Relaxed structures from a DFT study of an adlayer of C2H5 on Ru(10-11)

They can include metastable forms and reference structures, such as a clean host or a free molecule. Learned potentials proposed many of the starting structures, and made any amorphous part.

A slab (C20H50Ru56), relaxed in rev-vdW-DF2 with the first 28 atoms held:
126
Lattice="9.7555 0 0 -4.8777 9.4871 0 0 0 25" pbc="T T F"
Ru 3.493 0 6
Ru 8.371 1.355 6
Ru 3.493 2.711 6
Ru -1.385 4.066 6
Ru 3.493 5.421 6
Ru -1.385 6.777 6
Ru 3.493 8.132 6
Ru 0.866 0 6.343
Ru 5.743 1.355 6.343
Ru 0.866 2.711 6.343
Ru 5.744 4.066 6.343
Ru 0.866 5.421 6.343
Ru 5.744 6.777 6.343
Ru 0.866 8.132 6.343
Ru 7.241 0 8.058
Ru 2.363 1.355 8.058
Ru 7.241 2.711 8.058
Ru 2.363 4.066 8.058
Ru -2.515 5.421 8.058
Ru 2.363 6.777 8.058
Ru -2.515 8.132 8.058
Ru 4.614 0 8.401
Ru -0.264 1.355 8.401
Ru 4.614 2.711 8.401
Ru -0.264 4.066 8.401
Ru 4.614 5.421 8.401
Ru -0.264 6.777 8.401
Ru 4.614 8.132 8.401
Ru 1.22 0.005 10.121
Ru 6.099 1.383 10.128
Ru 1.215 5.422 10.13
Ru 6.097 6.789 10.132
Ru 1.219 8.139 10.121
Ru 1.226 2.728 10.171
Ru 6.13 4.053 10.18
Ru 3.49 1.365 10.471
Ru 8.364 2.683 10.485
Ru 3.496 4.077 10.466
Ru -1.413 5.448 10.455
Ru 3.462 6.775 10.504
Ru -1.377 8.18 10.451
Ru 3.437 9.473 10.511
Ru 5.059 0.035 12.11
Ru 0.153 1.39 12.1
Ru 0.081 4.07 12.129
Ru 5.052 5.421 12.108
Ru 0.153 6.786 12.098
Ru 5.023 8.118 12.105
Ru 5.037 2.711 12.158
Ru 2.376 5.366 12.407
Ru -2.507 9.466 12.37
Ru 7.341 1.292 12.628
Ru -2.432 6.802 12.551
Ru 2.407 7.984 12.586
Ru 2.415 2.704 12.688
Ru 7.167 4.047 12.828
H -1.099 5.014 13.609
H 4.406 5.51 13.929
H 0.032 1.625 13.999
H 4.339 9.388 14.006
H 1.759 0.327 14.056
C 6.642 5.638 14.051
C 5.628 0.146 14.161
H 6.75 0.349 14.208
C 8.878 0.944 14.15
H -1.085 3.171 14.231
C -0.596 4.148 14.164
H 1.917 5.127 14.21
H 0.784 8.532 14.222
H 3.442 1 14.307
C 2.391 1.28 14.302
H 5.142 3.142 14.346
H 5.126 7.137 14.304
H -1.235 8.55 14.254
C 2.342 4.067 14.382
C 5.277 6.051 14.445
C -1.642 7.571 14.488
H 6.607 2.175 14.576
C 6.231 3.2 14.6
H 1.379 3.593 14.572
H -0.759 6.928 14.642
H 3.152 6.485 14.7
C 2.759 7.487 14.77
H -2.495 5.493 14.93
H 3.62 8.118 15.025
C 5.079 0.652 15.502
H 4.641 1.651 15.472
C -0.262 4.696 15.541
H 0.516 5.462 15.503
H 5.055 5.845 15.5
C 8.581 1.082 15.65
C 3.093 4.154 15.713
H -3.409 8.162 15.651
C 1.932 1.484 15.752
H 3.942 3.475 15.809
H 0.741 7.41 15.752
C -2.429 7.681 15.794
H 7.615 0.641 15.909
H 1.123 2.214 15.859
H 3.462 5.163 15.912
H -0.556 9.453 15.894
H 8.571 2.12 15.999
H -1.13 5.168 16.029
C 1.811 7.498 15.982
C 6.388 3.624 16.067
H 1.571 0.546 16.188
H 9.331 0.544 16.247
H 0.087 3.908 16.229
H 5.869 0.691 16.265
H 5.994 4.612 16.329
H -2.622 6.722 16.295
H 2.764 1.812 16.384
H 7.437 3.601 16.379
H 2.405 3.933 16.544
H -1.877 8.291 16.532
H 1.92 8.408 16.585
H 5.865 2.903 16.717
H 2.055 6.659 16.658
H 4.505 7.413 17.256
C 4.72 7.341 18.332
H -3.748 9.103 18.437
H 5.532 6.609 18.462
H 3.822 6.932 18.819
H 4.295 9.438 18.766
C 5.1 8.701 18.913
H 5.296 8.637 19.994

A slab (C20H50Ru56), relaxed in rev-vdW-DF2 with the first 28 atoms held:
126
Lattice="9.7555 0 0 -4.8777 9.4871 0 0 0 25" pbc="T T F"
Ru 3.493 0 6
Ru 8.371 1.355 6
Ru 3.493 2.711 6
Ru -1.385 4.066 6
Ru 3.493 5.421 6
Ru -1.385 6.777 6
Ru 3.493 8.132 6
Ru 0.866 0 6.343
Ru 5.743 1.355 6.343
Ru 0.866 2.711 6.343
Ru 5.744 4.066 6.343
Ru 0.866 5.421 6.343
Ru 5.744 6.777 6.343
Ru 0.866 8.132 6.343
Ru 7.241 0 8.058
Ru 2.363 1.355 8.058
Ru 7.241 2.711 8.058
Ru 2.363 4.066 8.058
Ru -2.515 5.421 8.058
Ru 2.363 6.777 8.058
Ru -2.515 8.132 8.058
Ru 4.614 0 8.401
Ru -0.264 1.355 8.401
Ru 4.614 2.711 8.401
Ru -0.264 4.066 8.401
Ru 4.614 5.421 8.401
Ru -0.264 6.777 8.401
Ru 4.614 8.132 8.401
Ru 6.125 1.363 10.106
Ru 1.222 2.696 10.127
Ru 6.097 4.085 10.143
Ru 1.209 5.444 10.114
Ru 1.218 8.12 10.094
Ru -3.674 9.481 10.137
Ru 6.082 6.795 10.187
Ru 8.354 0.011 10.48
Ru 3.451 1.325 10.454
Ru 8.346 2.727 10.48
Ru 3.467 4.052 10.495
Ru -1.432 5.454 10.509
Ru 3.437 6.754 10.501
Ru -1.396 8.11 10.535
Ru 0.154 4.085 12.037
Ru 5.059 2.723 12.09
Ru 5.081 5.427 12.129
Ru 5.043 8.182 12.132
Ru 0.155 9.476 12.06
Ru 0.109 1.39 12.157
Ru 0.228 6.718 12.285
Ru 2.398 2.704 12.427
Ru 2.441 0.042 12.532
Ru 7.239 1.351 12.486
Ru 2.406 8.138 12.55
Ru 7.251 4.051 12.659
Ru 2.557 5.312 12.652
Ru -2.51 6.889 12.656
H -0.863 4.1 13.539
C -0.583 5.281 13.733
H 4.771 0.509 13.765
C 5.616 1.329 13.835
H 4.904 2.277 13.823
H -1.7 5.712 13.774
H 5.143 5.455 13.931
H 4.636 8.835 13.998
H 8.12 0.894 14.088
H 4.04 7.121 14.108
C 0.978 7.397 14.107
H 1.627 8.386 14.099
C -0.74 1.612 14.156
H 4.121 4.022 14.193
C 4.063 5.108 14.19
C 3.752 8.159 14.194
H -1.167 2.614 14.255
H 0.835 3.245 14.317
C 1.876 3.566 14.333
H 1.747 4.699 14.279
H 1.71 1.145 14.498
H 3.382 1.61 14.477
C 2.724 0.756 14.632
H 1.631 6.635 14.557
H 5.567 7.082 14.663
H 5.712 3.577 14.835
H -3.067 8.382 14.755
C 6.695 4.022 14.931
H 6.554 5.098 14.927
C -3.152 7.303 14.85
H -0.388 8.849 14.864
H -0.96 7.274 15.016
C -0.047 7.854 15.104
C -0.299 5.126 15.24
C 5.91 1.269 15.336
C -0.181 1.292 15.539
H -0.302 4.075 15.532
H 0.368 0.351 15.596
H 6.896 1.658 15.556
H 0.661 5.54 15.561
C 3.291 8.383 15.638
H 5.85 0.251 15.716
C 2.414 3.3 15.741
C 3.973 5.561 15.658
H 3.501 3.208 15.831
H -1.066 5.618 15.828
H 2.824 9.347 15.797
H 5.184 1.857 15.914
H 0.467 2.099 15.874
H 4.496 6.483 15.872
H 2.563 7.625 15.938
H 2.939 5.7 15.988
C 2.872 0.325 16.11
H 2.017 2.375 16.139
H 0.321 7.816 16.147
H 8.785 1.237 16.302
C 7.233 3.649 16.335
H 4.425 4.803 16.313
C -2.935 6.931 16.33
H 4.129 8.309 16.348
H -1.611 8.82 16.299
H 8.024 2.896 16.385
H 2.085 4.082 16.442
H 1.911 0.361 16.645
H 3.543 1.015 16.64
H 6.429 5.947 16.594
H -1.911 6.988 16.722
H -2.13 4.512 16.879
H -3.514 7.652 16.939
H 6.404 3.26 16.95
